Relaxed point defects in Be2Sn2AsP3 (C2)

Each is one defect in a periodic cell, named by the atoms that it adds and removes. Nearby atoms may have rearranged, and its site needn't be the most stable one. Unless it was free, the lattice is the bulk crystal's, which may come from another functional.

Ti in place of one Sn atom (As6Be12P18Sn11Ti), relaxed in HSE06:
48
Lattice="-3.7051 8.1886 -4.8901 3.7051 8.1886 4.8901 4.8297 0 -9.7909" pbc="T T T"
Be 1.754 8.182 -12.798
P 2.499 4.127 -11.234
P 2.406 9.63 -11.24
As 4.815 6.555 -9.776
Sn 2.955 8.277 -9.17
Sn 2.948 13.689 -9.179
Sn 2.995 2.793 -9.129
P 1.055 6.847 -8.322
Be 5.461 5.457 -7.877
Be -0.638 8.189 -7.905
Be 5.494 10.924 -7.897
P 3.612 15.311 -7.358
P 3.636 9.878 -7.35
P 3.64 4.345 -7.247
Be 1.78 5.451 -6.784
Be 1.777 10.915 -6.814
P 0.077 4.131 -6.362
P 6.198 6.865 -6.368
P 0.075 9.586 -6.363
Ti 4.3 2.795 -5.532
Sn 4.264 8.256 -5.531
Sn 4.27 13.713 -5.525
As 2.547 1.169 -4.945
As 2.409 6.56 -4.896
As 2.417 12.005 -4.911
Sn 0.623 2.81 -4.28
Sn 0.563 8.266 -4.267
Sn 0.57 13.72 -4.284
P 4.707 4.061 -3.523
P -1.363 6.863 -3.427
P 4.751 9.589 -3.44
Be 3.05 5.464 -3.006
Be 3.043 10.921 -3.003
P 1.218 15.339 -2.468
P 1.209 4.427 -2.439
P 1.196 9.873 -2.434
Be -0.641 5.468 -1.885
Be 5.492 8.2 -1.907
Be -0.654 10.926 -1.893
P 3.787 6.868 -1.482
Sn 1.852 2.797 -0.633
Sn 1.851 8.248 -0.626
Sn 1.852 13.73 -0.635
As 0.004 1.086 -0.009
As 0.001 12.017 -0.002
P 2.377 9.592 1.443
P 2.344 4.136 1.453
Be 3.08 8.192 2.98

Ti in place of one Sn atom (As6Be12P18Sn11Ti, charge -1, atomic moments summing to 0.9 μB), relaxed in HSE06:
48
Lattice="-3.7051 8.1886 -4.8901 3.7051 8.1886 4.8901 4.8297 0 -9.7909" pbc="T T T"
Be 1.778 8.2 -12.79
P 2.49 4.129 -11.256
P 2.465 9.625 -11.256
As 4.83 6.549 -9.779
Sn 2.964 8.278 -9.204
Sn 2.943 13.697 -9.15
Sn 2.996 2.82 -9.144
P 1.046 6.87 -8.338
Be 5.451 5.447 -7.88
Be -0.662 8.201 -7.931
Be 5.471 10.926 -7.909
P 3.622 9.873 -7.36
P 3.628 15.338 -7.359
P 3.613 4.372 -7.289
Be 1.778 5.465 -6.817
Be 1.782 10.939 -6.809
P 0.082 4.135 -6.361
P 6.198 6.852 -6.364
P 0.077 9.592 -6.378
Ti 4.305 2.805 -5.54
Sn 4.27 8.262 -5.542
Sn 4.271 13.727 -5.536
As 2.498 1.148 -4.956
As 2.416 6.554 -4.91
As 2.431 12.011 -4.9
Sn 0.608 2.775 -4.292
Sn 0.567 8.266 -4.283
Sn 0.569 13.721 -4.292
P 4.735 4.085 -3.484
P -1.356 6.86 -3.439
P 4.769 9.583 -3.449
Be 3.056 5.445 -3.013
Be 3.07 10.919 -3.005
P 1.203 4.411 -2.458
P 1.227 9.872 -2.453
P 1.211 15.333 -2.463
Be -0.635 5.462 -1.894
Be 5.483 8.194 -1.894
Be -0.626 10.905 -1.903
P 3.773 6.858 -1.494
Sn 1.856 2.797 -0.636
Sn 1.857 8.254 -0.628
Sn 1.854 13.717 -0.637
As 0.001 1.094 -0.011
As -0.006 12.021 -0.013
P 2.351 4.128 1.455
P 2.35 9.596 1.451
Be 3.068 8.189 2.983

Ti in place of one Sn atom (As6Be12P18Sn11Ti, charge -2, atomic moments summing to 1.5 μB), relaxed in HSE06:
48
Lattice="-3.7051 8.1886 -4.8901 3.7051 8.1886 4.8901 4.8297 0 -9.7909" pbc="T T T"
Be 1.797 8.185 -12.793
P 2.481 4.126 -11.257
P 2.482 9.607 -11.299
As 4.823 1.099 -9.793
As 4.795 12.003 -9.794
Sn 2.962 8.289 -9.239
Sn 3.006 2.85 -9.117
Sn 2.913 13.69 -9.119
P 1.044 6.883 -8.331
Be 5.453 5.462 -7.891
Be -0.687 8.184 -7.913
Be 5.45 10.919 -7.898
P 3.602 9.868 -7.358
P 3.637 15.349 -7.353
P 3.631 4.415 -7.296
Be 1.794 5.473 -6.832
Be 1.769 10.953 -6.798
P 0.101 4.127 -6.354
P 6.198 6.849 -6.352
P 0.071 9.591 -6.37
Ti 4.309 2.807 -5.529
Sn 4.272 8.264 -5.534
Sn 4.271 13.738 -5.529
As 2.493 1.098 -4.923
As 2.421 6.55 -4.909
As 2.435 12.014 -4.888
Sn 0.626 2.742 -4.288
Sn 0.573 8.261 -4.275
Sn 0.569 13.724 -4.281
P 4.712 4.106 -3.441
P -1.351 6.839 -3.448
P 4.784 9.583 -3.437
Be 3.051 5.453 -2.987
Be 3.088 10.918 -2.997
P 1.196 4.405 -2.459
P 1.239 9.883 -2.457
P 1.2 15.318 -2.429
Be -0.638 5.454 -1.891
Be 5.486 8.188 -1.871
Be -0.628 10.89 -1.908
P 3.763 6.867 -1.479
Sn 1.846 2.799 -0.634
Sn 1.849 8.268 -0.624
Sn 1.849 13.677 -0.628
As 0.008 6.556 0.008
P 2.353 4.124 1.46
P 2.334 9.601 1.467
Be 3.056 8.191 2.996

Ti in place of one Sn atom (As6Be12P18Sn11Ti, charge +2), loosely relaxed in HSE06:
48
Lattice="-3.7051 8.1886 -4.8901 3.7051 8.1886 4.8901 4.8297 0 -9.7909" pbc="T T T"
Be 1.762 8.142 -12.795
P 2.488 4.144 -11.249
P 2.471 9.505 -11.239
As 4.836 1.053 -9.778
As 4.823 6.529 -9.767
As 4.771 12.005 -9.762
Sn 2.887 2.665 -9.266
Sn 2.99 8.256 -9.136
Sn 2.966 13.724 -9.085
P 1.084 6.811 -8.325
Be 5.788 5.639 -7.988
Be 5.514 10.926 -7.899
Be -0.547 7.94 -7.54
P 3.655 9.866 -7.354
P 3.631 15.338 -7.297
P 3.117 3.853 -7.042
Be 1.803 10.886 -6.794
Be 1.612 5.425 -6.713
P 6.191 6.863 -6.301
P 0.081 9.575 -6.327
As 2.713 1.954 -5.626
Ti 4.898 3.181 -5.613
Sn 4.171 8.185 -5.582
Sn 4.239 13.68 -5.504
As 2.36 6.491 -4.877
As 2.403 11.963 -4.899
Sn 0.603 2.931 -4.298
Sn 0.597 13.706 -4.294
Sn 0.552 8.231 -4.226
P 4.655 9.512 -3.528
P 4.722 4.08 -3.427
P -1.374 6.832 -3.415
P -1.341 12.265 -3.418
Be 3.078 5.509 -2.965
Be 3.003 10.886 -3.004
P 1.183 15.335 -2.473
P 1.247 4.447 -2.41
P 1.182 9.848 -2.412
Be 5.532 8.27 -2.008
Be -0.63 5.448 -1.879
Be -0.656 10.865 -1.855
P 3.625 12.343 -1.482
P 3.829 6.934 -1.436
Sn 1.829 2.776 -0.63
Sn 1.865 8.26 -0.599
Sn 1.754 13.729 -0.6
P 2.434 9.608 1.446
Be 3.095 8.221 2.99
